Relaxed structures from a DFT study of Ta on Al's site at the coherent twin boundary on (111) in Al (Fm-3m)

They can include metastable forms, forms that only their symmetry keeps from distorting, and reference structures, such as a clean host or a free molecule. Many lattices were held, and may come from another functional. Learned potentials proposed many of the starting structures, and made any amorphous part.

A periodic cell with the fault and a point defect at one site (191 Al and 1 Ta atoms), relaxed in r2SCAN:
192
Lattice="8.4618 -4.8854 0 0 9.7708 0 0 0 36.9409" pbc="T T T"
Al 1.403 -0.81 2.249
Al 0 1.62 2.249
Al 7.059 4.075 2.249
Al 5.603 -3.235 2.278
Al 4.208 -0.795 2.268
Al 7.046 -0.844 2.268
Al 5.669 1.639 2.268
Al 2.859 1.651 2.278
Al 1.415 4.041 2.268
Al 4.254 4.09 2.268
Al 0 6.47 2.278
Al 2.792 6.524 2.268
Al 7.044 -4.067 4.554
Al 2.812 -1.624 4.584
Al 5.629 -1.624 4.581
Al 1.418 0.819 4.554
Al 4.24 0.822 4.581
Al 7.054 0.802 4.581
Al 0 3.247 4.584
Al 2.832 3.261 4.581
Al 5.649 3.262 4.584
Al 1.408 5.687 4.581
Al 4.221 5.708 4.581
Al 0 8.133 4.554
Al 4.227 -2.441 6.878
Al 7.051 -2.446 6.876
Al 0 0 6.858
Al 2.818 0.002 6.876
Al 5.641 0 6.882
Al 1.411 2.439 6.876
Al 4.234 2.445 6.878
Al 7.055 2.444 6.876
Al 0 4.881 6.878
Al 2.821 4.885 6.882
Al 5.644 4.887 6.876
Al 1.407 7.33 6.876
Al 5.642 -3.257 9.2
Al 1.41 -0.814 9.196
Al 4.23 -0.814 9.199
Al 7.052 -0.815 9.199
Al 0 1.628 9.196
Al 2.82 1.628 9.2
Al 5.642 1.629 9.199
Al 1.41 4.07 9.199
Al 4.232 4.072 9.199
Al 7.052 4.071 9.196
Al 0 6.514 9.2
Al 2.82 6.514 9.199
Al 4.23 -2.442 11.518
Al 7.05 -2.44 11.518
Al 0 0 11.525
Al 2.823 0 11.518
Al 5.641 0 11.519
Al 1.411 2.445 11.518
Al 4.231 2.443 11.518
Al 7.05 2.441 11.518
Al 0 4.885 11.518
Al 2.821 4.885 11.519
Al 5.638 4.885 11.518
Al 1.412 7.326 11.518
Al 7.05 -4.07 13.819
Al 2.822 -1.629 13.819
Al 5.641 -1.628 13.818
Al 1.412 0.815 13.819
Al 4.231 0.815 13.818
Al 7.051 0.814 13.818
Al 0 3.258 13.819
Al 2.821 3.257 13.818
Al 5.64 3.256 13.819
Al 1.41 5.699 13.818
Al 4.23 5.7 13.818
Al 0 8.14 13.819
Al 5.64 -3.256 16.124
Al 1.41 -0.814 16.123
Al 4.23 -0.814 16.125
Al 7.051 -0.815 16.125
Al 0 1.628 16.123
Al 2.822 1.629 16.124
Al 5.642 1.629 16.125
Al 1.41 4.071 16.125
Al 4.231 4.072 16.125
Al 7.052 4.071 16.123
Al 0 6.513 16.124
Al 2.82 6.514 16.125
Al 4.231 -2.443 18.427
Al 7.052 -2.443 18.427
Al 0 0 18.427
Al 2.82 0 18.427
Al 5.641 0 18.427
Al 1.41 2.442 18.427
Al 4.231 2.443 18.427
Al 7.052 2.443 18.427
Al 0 4.885 18.427
Al 2.821 4.885 18.427
Al 5.642 4.885 18.427
Al 1.41 7.329 18.427
Al 7.052 -4.071 20.731
Al 2.822 -1.629 20.729
Al 5.642 -1.629 20.729
Al 1.41 0.814 20.731
Al 4.23 0.814 20.729
Al 7.051 0.815 20.729
Al 0 3.258 20.729
Al 2.82 3.257 20.729
Al 5.64 3.256 20.729
Al 1.41 5.7 20.729
Al 4.231 5.699 20.729
Al 0 8.143 20.731
Al 5.64 -3.256 23.035
Al 1.412 -0.815 23.035
Al 4.231 -0.815 23.036
Al 7.051 -0.814 23.036
Al 0 1.631 23.035
Al 2.822 1.629 23.035
Al 5.641 1.628 23.036
Al 1.41 4.072 23.036
Al 4.23 4.071 23.036
Al 7.05 4.07 23.035
Al 0 6.513 23.035
Al 2.821 6.514 23.036
Al 4.231 -2.443 25.336
Al 7.05 -2.441 25.336
Al 0 0 25.329
Al 2.823 0 25.336
Al 5.641 0 25.335
Al 1.412 2.445 25.336
Al 4.23 2.442 25.336
Al 7.05 2.44 25.336
Al 0 4.886 25.336
Al 2.821 4.885 25.335
Al 5.638 4.886 25.336
Al 1.411 7.325 25.336
Al 7.052 -4.071 27.658
Al 2.82 -1.628 27.654
Al 5.642 -1.629 27.655
Al 1.41 0.814 27.658
Al 4.23 0.814 27.655
Al 7.052 0.815 27.655
Al 0 3.257 27.654
Al 2.82 3.256 27.655
Al 5.642 3.257 27.654
Al 1.41 5.701 27.655
Al 4.232 5.699 27.655
Al 0 8.143 27.658
Al 4.234 -2.445 29.976
Al 7.055 -2.444 29.978
Al 0 0 29.996
Al 2.818 -0.002 29.978
Al 5.641 0 29.972
Al 1.407 2.441 29.978
Al 4.227 2.441 29.976
Al 7.051 2.446 29.978
Al 0 4.889 29.976
Al 2.821 4.885 29.972
Al 5.644 4.883 29.978
Al 1.411 7.332 29.978
Al 5.649 -3.262 32.27
Al 1.418 -0.819 32.3
Al 4.24 -0.822 32.273
Al 7.054 -0.802 32.273
Al 0 1.638 32.3
Al 2.812 1.624 32.27
Al 5.629 1.624 32.273
Al 1.408 4.084 32.273
Al 4.221 4.063 32.273
Al 7.044 4.067 32.3
Al 0 6.523 32.27
Al 2.832 6.51 32.273
Al 7.059 -4.075 34.605
Al 2.859 -1.651 34.576
Al 5.669 -1.639 34.585
Al 1.403 0.81 34.605
Al 4.208 0.795 34.585
Al 7.046 0.844 34.585
Al 2.792 3.246 34.585
Al 5.603 3.235 34.576
Al 0 3.301 34.576
Al 1.415 5.729 34.585
Al 4.254 5.68 34.585
Al 0 8.151 34.605
Al 7.058 -2.453 36.897
Al 4.231 -2.443 36.897
Ta 0 0 36.897
Al 2.809 0 36.897
Al 5.641 0 36.897
Al 1.404 2.432 36.897
Al 4.231 2.443 36.897
Al 7.058 2.453 36.897
Al 0 4.885 36.897
Al 2.821 4.885 36.897
Al 5.653 4.885 36.897
Al 1.404 7.339 36.897
